Relaxed structures from a DFT study of a free-standing (111) film of 5 cation layers cut from cubic (Fm-3m) ZrO2; at +1.5% biaxial strain, bare

They can include metastable forms, forms that only their symmetry keeps from distorting, and reference structures, such as a clean host or a free molecule. Many lattices were held, and may come from another functional. Learned potentials proposed many of the starting structures, and made any amorphous part.

A bulk crystal (ZrO2), relaxed in r2SCAN+rVV10 with the lattice of the film's plane held:
{"group": "R-3m", "cell": {"a": 3.646, "c": 8.644}, "sites": [["O", "6c", 0, 0, 0.2516], ["Zr", "3a", 0, 0, 0]]}

A film (40 O and 20 Zr atoms), relaxed in r2SCAN+rVV10:
60
Lattice="7.2916 0 0 3.6458 6.3147 0 0 0 27.6" pbc="T T F"
O 5.934 1.024 7.024
O 3.977 4.27 7.11
O 1.847 1.07 7.345
O 7.267 4.226 7.313
Zr 7.366 2.136 7.923
Zr 5.563 5.285 7.909
Zr 9.231 5.473 8.018
Zr 3.657 2.301 8.051
O 3.982 0.262 8.599
O 2.069 3.396 8.605
O 5.45 3.012 8.82
O 3.645 6.234 8.871
O 7.56 2.214 10.007
O 5.788 5.329 9.96
O 3.512 2.11 10.253
O 9.012 5.261 10.27
Zr 3.685 0.09 10.834
Zr 9.131 3.258 10.843
Zr 7.337 0.085 10.914
Zr 5.537 3.238 10.876
O 5.678 1.224 11.46
O 3.888 4.384 11.462
O 1.738 0.936 11.734
O 7.2 4.118 11.745
O 3.875 0.095 12.921
O 2.052 3.249 12.918
O 5.305 3.095 13.218
O 10.759 6.25 13.218
Zr 1.832 1.099 13.813
Zr 5.457 1.093 13.781
Zr 3.645 4.241 13.781
Zr 7.294 4.247 13.824
O 7.468 2.236 14.383
O 5.639 5.402 14.38
O 3.483 1.977 14.677
O 8.953 5.124 14.683
O 5.626 1.105 15.856
O 3.825 4.241 15.863
O 1.605 0.974 16.138
O 7.049 4.107 16.138
Zr 7.223 2.105 16.72
Zr 5.402 5.285 16.688
Zr 3.582 2.136 16.767
Zr 9.05 5.316 16.755
O 3.732 0.107 17.33
O 1.917 3.295 17.345
O 5.284 2.931 17.641
O 10.743 6.153 17.592
O 5.574 5.239 18.73
O 7.461 2.065 18.778
O 3.283 1.964 19.001
O 8.816 5.187 18.994
Zr 8.97 3.265 19.55
Zr 3.439 0.025 19.582
Zr 5.435 3.106 19.691
Zr 10.905 6.284 19.676
O 5.499 1.099 20.286
O 3.651 4.216 20.254
O 7.108 3.967 20.492
O 1.647 0.652 20.576

A film (40 O and 20 Zr atoms), relaxed in r2SCAN+rVV10 with its symmetry held:
60
Lattice="7.2916 0 0 3.6458 6.3147 0 0 0 27" pbc="T T F"
O 1.823 1.052 7.013
O 5.469 1.052 7.013
O 3.646 4.21 7.013
O 7.292 4.21 7.013
Zr 3.646 2.105 7.768
Zr 7.292 2.105 7.768
Zr 5.469 5.262 7.768
Zr 9.114 5.262 7.768
O 0 0 8.48
O 3.646 0 8.48
O 1.823 3.157 8.48
O 5.469 3.157 8.48
O 3.646 2.105 9.884
O 7.292 2.105 9.884
O 5.469 5.262 9.884
O 9.114 5.262 9.884
Zr 0 0 10.604
Zr 3.646 0 10.604
Zr 1.823 3.157 10.604
Zr 5.469 3.157 10.604
O 1.823 1.052 11.312
O 5.469 1.052 11.312
O 3.646 4.21 11.312
O 7.292 4.21 11.312
O 0 0 12.794
O 3.646 0 12.794
O 1.823 3.157 12.794
O 5.469 3.157 12.794
Zr 1.823 1.052 13.5
Zr 5.469 1.052 13.5
Zr 3.646 4.21 13.5
Zr 7.292 4.21 13.5
O 3.646 2.105 14.206
O 7.292 2.105 14.206
O 5.469 5.262 14.206
O 9.114 5.262 14.206
O 1.823 1.052 15.688
O 5.469 1.052 15.688
O 3.646 4.21 15.688
O 7.292 4.21 15.688
Zr 3.646 2.105 16.396
Zr 7.292 2.105 16.396
Zr 5.469 5.262 16.396
Zr 9.114 5.262 16.396
O 0 0 17.116
O 3.646 0 17.116
O 1.823 3.157 17.116
O 5.469 3.157 17.116
O 3.646 2.105 18.52
O 7.292 2.105 18.52
O 5.469 5.262 18.52
O 9.114 5.262 18.52
Zr 0 0 19.232
Zr 3.646 0 19.232
Zr 1.823 3.157 19.232
Zr 5.469 3.157 19.232
O 1.823 1.052 19.987
O 5.469 1.052 19.987
O 3.646 4.21 19.987
O 7.292 4.21 19.987

A film (40 O and 20 Zr atoms), relaxed in r2SCAN+rVV10:
60
Lattice="7.2916 0 0 3.6458 6.3147 0 0 0 27.5" pbc="T T F"
O 7.478 4.597 6.989
O 2.018 1.319 7.055
O 5.468 1.058 7.29
O 3.627 4.184 7.271
Zr 3.688 2.169 7.863
Zr 9.154 5.311 7.874
Zr 7.449 2.028 7.997
Zr 5.674 5.248 7.976
O 0.309 0.103 8.557
O 5.828 3.309 8.552
O 3.549 0.034 8.816
O 8.966 3.206 8.778
O 3.844 2.326 9.92
O 9.322 5.436 9.956
O 7.206 1.993 10.207
O 5.388 5.173 10.217
Zr 5.538 3.146 10.787
Zr 1.896 3.181 10.833
Zr 3.713 6.286 10.795
Zr 3.717 0.01 10.861
O 2.064 1.177 11.416
O 7.517 4.318 11.413
O 5.315 1.021 11.687
O 3.506 4.164 11.692
O 0.186 0.121 12.874
O 5.658 3.275 12.875
O 8.944 3.056 13.168
O 7.124 6.209 13.171
Zr 1.819 1.048 13.732
Zr 7.286 4.199 13.734
Zr 5.468 1.064 13.771
Zr 3.646 4.226 13.77
O 3.809 2.216 14.333
O 9.281 5.37 14.336
O 7.103 1.987 14.63
O 5.276 5.147 14.629
O 1.973 1.088 15.816
O 7.43 4.258 15.812
O 5.224 0.935 16.088
O 3.415 4.106 16.091
Zr 3.57 2.1 16.645
Zr 7.219 2.138 16.709
Zr 9.037 5.246 16.668
Zr 5.395 5.28 16.716
O 0.081 0.116 17.296
O 5.546 3.254 17.287
O 8.905 2.983 17.55
O 7.089 6.1 17.582
O 3.744 2.074 18.69
O 9.257 5.218 18.723
O 6.974 2.004 18.947
O 5.107 5.119 18.951
Zr 7.127 0.079 19.508
Zr 5.263 3.183 19.526
Zr 9.071 3.112 19.63
Zr 7.246 6.256 19.64
O 1.82 1.054 20.214
O 7.305 4.238 20.231
O 5.272 0.781 20.454
O 3.456 3.834 20.511
